Relaxed structures from a DFT study of EtOH adsorbed on a free monolayer of WSe2

They can include metastable forms and reference structures, such as a clean host or a free molecule. Learned potentials proposed many of the starting structures, and made any amorphous part.

A slab (C2H6OSe32W16), relaxed in r2SCAN+rVV10 with the first atom held:
57
Lattice="13.1999 0 0 -6.5999 11.4314 0 0 0 24" pbc="T T F"
Se 1.65 0.953 5
Se 4.949 0.952 4.997
Se 8.249 0.951 5
Se 11.547 0.951 4.999
Se -0.001 3.812 5
Se 3.3 3.81 5.002
Se 6.598 3.811 5.001
Se 9.898 3.81 5.001
Se -1.651 6.667 5.001
Se 1.649 6.667 5.003
Se 4.948 6.667 5.003
Se 8.247 6.667 5.001
Se -3.301 9.525 5
Se -0.001 9.525 5.001
Se 3.299 9.524 5.002
Se 6.598 9.524 5.001
W -0.003 1.905 6.662
W 3.302 1.903 6.666
W 6.598 1.903 6.663
W 9.898 1.904 6.665
W -1.652 4.763 6.666
W 1.65 4.761 6.667
W 4.948 4.761 6.668
W 8.248 4.762 6.666
W -3.301 7.619 6.664
W -0.002 7.62 6.666
W 3.299 7.62 6.668
W 6.599 7.62 6.667
W -4.952 10.478 6.663
W -1.651 10.481 6.664
W 1.649 10.478 6.665
W 4.949 10.478 6.666
Se 1.646 0.954 8.324
Se 4.95 0.953 8.33
Se 8.247 0.952 8.329
Se 11.549 0.952 8.329
Se -0.002 3.808 8.329
Se 3.299 3.806 8.334
Se 6.599 3.807 8.331
Se 9.898 3.809 8.329
Se -1.652 6.668 8.33
Se 1.648 6.667 8.331
Se 4.949 6.667 8.332
Se 8.249 6.667 8.33
Se -3.301 9.525 8.326
Se -0.002 9.527 8.33
Se 3.299 9.526 8.331
Se 6.6 9.526 8.331
H -1.802 10.644 10.909
H -4.283 10.949 10.926
H 2.462 1.814 11.181
O 3.281 1.325 11.306
C -3.649 11.421 11.691
C -2.359 10.654 11.848
H -2.564 9.621 12.136
H -1.731 11.114 12.612
H -4.211 11.424 12.633

A slab (C2H6OSe32W16), relaxed in r2SCAN+rVV10 with the first atom held:
57
Lattice="13.1999 0 0 -6.5999 11.4314 0 0 0 24" pbc="T T F"
Se 1.65 0.953 5
Se 4.95 0.954 5
Se 8.25 0.953 5.001
Se 11.55 0.953 5.001
Se 0.001 3.811 5.002
Se 3.3 3.811 5.002
Se 6.6 3.81 5.001
Se 9.901 3.81 5.001
Se -1.649 6.668 5
Se 1.65 6.668 5.002
Se 4.949 6.668 5.001
Se 8.25 6.668 5.003
Se -3.299 9.527 4.997
Se 0.001 9.525 5
Se 3.3 9.526 5.001
Se 6.599 9.526 4.999
W 0 1.905 6.666
W 3.301 1.905 6.665
W 6.6 1.905 6.665
W 9.9 1.905 6.666
W -1.65 4.764 6.666
W 1.65 4.763 6.667
W 4.951 4.763 6.666
W 8.251 4.759 6.665
W -3.296 7.624 6.663
W 0 7.621 6.667
W 3.3 7.621 6.667
W 6.597 7.623 6.665
W -4.948 10.478 6.663
W -1.649 10.479 6.663
W 1.65 10.479 6.666
W 4.95 10.479 6.664
Se 1.651 0.95 8.33
Se 4.95 0.951 8.329
Se 8.25 0.952 8.33
Se 11.55 0.952 8.33
Se 0 3.811 8.331
Se 3.3 3.81 8.331
Se 6.6 3.809 8.331
Se 9.901 3.81 8.331
Se -1.65 6.67 8.333
Se 1.649 6.669 8.331
Se 4.949 6.668 8.332
Se 8.251 6.668 8.321
Se -3.296 9.528 8.328
Se -0.001 9.527 8.33
Se 3.3 9.527 8.331
Se 6.6 9.529 8.328
H -4.037 7.369 10.755
H -4.836 9.617 10.89
H 6.765 7.685 11.064
O -3.735 7.947 11.465
C -4.768 8.894 11.717
C 7.086 8.241 11.951
H 6.322 8.993 12.162
H -4.445 9.446 12.602
H 7.134 7.546 12.79

A slab (C2H6OSe32W16), relaxed in r2SCAN+rVV10 with the first atom held:
57
Lattice="13.1999 0 0 -6.5999 11.4314 0 0 0 24" pbc="T T F"
Se 1.65 0.953 5
Se 4.95 0.954 5.003
Se 8.251 0.953 5.004
Se 11.55 0.952 5.004
Se 0.001 3.812 5.002
Se 3.301 3.812 5.004
Se 6.601 3.812 5.004
Se 9.9 3.811 5.004
Se -1.648 6.668 5.002
Se 1.651 6.67 5.005
Se 4.95 6.67 5.006
Se 8.249 6.668 5.004
Se -3.3 9.527 5.003
Se 0.002 9.527 5.004
Se 3.301 9.527 5.006
Se 6.6 9.528 5.005
W 0.002 1.906 6.665
W 3.298 1.905 6.667
W 6.601 1.906 6.668
W 9.901 1.906 6.669
W -1.649 4.764 6.668
W 1.65 4.764 6.668
W 4.951 4.764 6.669
W 8.251 4.763 6.669
W -3.299 7.62 6.665
W 0.001 7.622 6.669
W 3.301 7.622 6.67
W 6.601 7.623 6.67
W -4.95 10.482 6.668
W -1.648 10.479 6.667
W 1.651 10.48 6.67
W 4.952 10.48 6.671
Se 1.648 0.954 8.332
Se 4.95 0.954 8.33
Se 8.25 0.954 8.334
Se 11.553 0.955 8.333
Se 0.001 3.81 8.332
Se 3.3 3.81 8.333
Se 6.601 3.81 8.334
Se 9.901 3.811 8.333
Se -1.65 6.669 8.332
Se 1.65 6.669 8.334
Se 4.951 6.669 8.334
Se 8.252 6.67 8.332
Se -3.3 9.524 8.327
Se -0.001 9.527 8.334
Se 3.301 9.527 8.335
Se 6.604 9.529 8.336
H 3.174 1.697 10.914
H -2.435 10.835 10.938
H -4.49 9.797 11.172
O -4.485 10.75 11.301
C -3.171 11.142 11.697
C 3.437 1.211 11.855
H 4.428 1.557 12.154
H 2.714 1.52 12.611
H -2.896 10.656 12.641

A slab (C2H6OSe32W16), relaxed in r2SCAN+rVV10 with the first atom held:
57
Lattice="13.1999 0 0 -6.5999 11.4314 0 0 0 24" pbc="T T F"
Se 1.65 0.953 5
Se 4.95 0.953 4.997
Se 8.25 0.953 4.998
Se 11.549 0.953 4.997
Se 0 3.812 4.998
Se 3.3 3.812 4.999
Se 6.599 3.812 4.998
Se 9.899 3.811 4.999
Se -1.65 6.668 4.998
Se 1.65 6.668 4.999
Se 4.95 6.668 4.999
Se 8.249 6.668 4.998
Se -3.301 9.525 4.995
Se -0.001 9.526 4.998
Se 3.299 9.526 4.998
Se 6.599 9.525 4.997
W -0.003 1.907 6.661
W 3.302 1.907 6.662
W 6.601 1.906 6.662
W 9.899 1.905 6.663
W -1.65 4.763 6.663
W 1.65 4.763 6.664
W 4.95 4.763 6.664
W 8.249 4.764 6.663
W -3.301 7.621 6.661
W -0.001 7.621 6.663
W 3.3 7.621 6.664
W 6.6 7.621 6.664
W -4.95 10.475 6.662
W -1.653 10.478 6.662
W 1.649 10.479 6.663
W 4.95 10.479 6.662
Se 1.649 0.953 8.32
Se 4.952 0.953 8.326
Se 8.249 0.953 8.327
Se 11.55 0.952 8.327
Se -0.001 3.811 8.328
Se 3.3 3.811 8.329
Se 6.6 3.811 8.328
Se 9.899 3.811 8.327
Se -1.652 6.669 8.327
Se 1.649 6.669 8.328
Se 4.95 6.669 8.328
Se 8.25 6.669 8.328
Se -3.301 9.522 8.327
Se -0.003 9.527 8.327
Se 3.3 9.527 8.327
Se 6.599 9.526 8.328
H -5.338 11.083 10.751
H -2.964 11.201 10.79
H 2.28 1.787 11.404
O -4.847 10.525 11.364
C -3.626 11.191 11.668
C 2.762 1.173 12.171
H 3.717 1.641 12.418
H -3.142 10.576 12.429
H 2.13 1.176 13.06
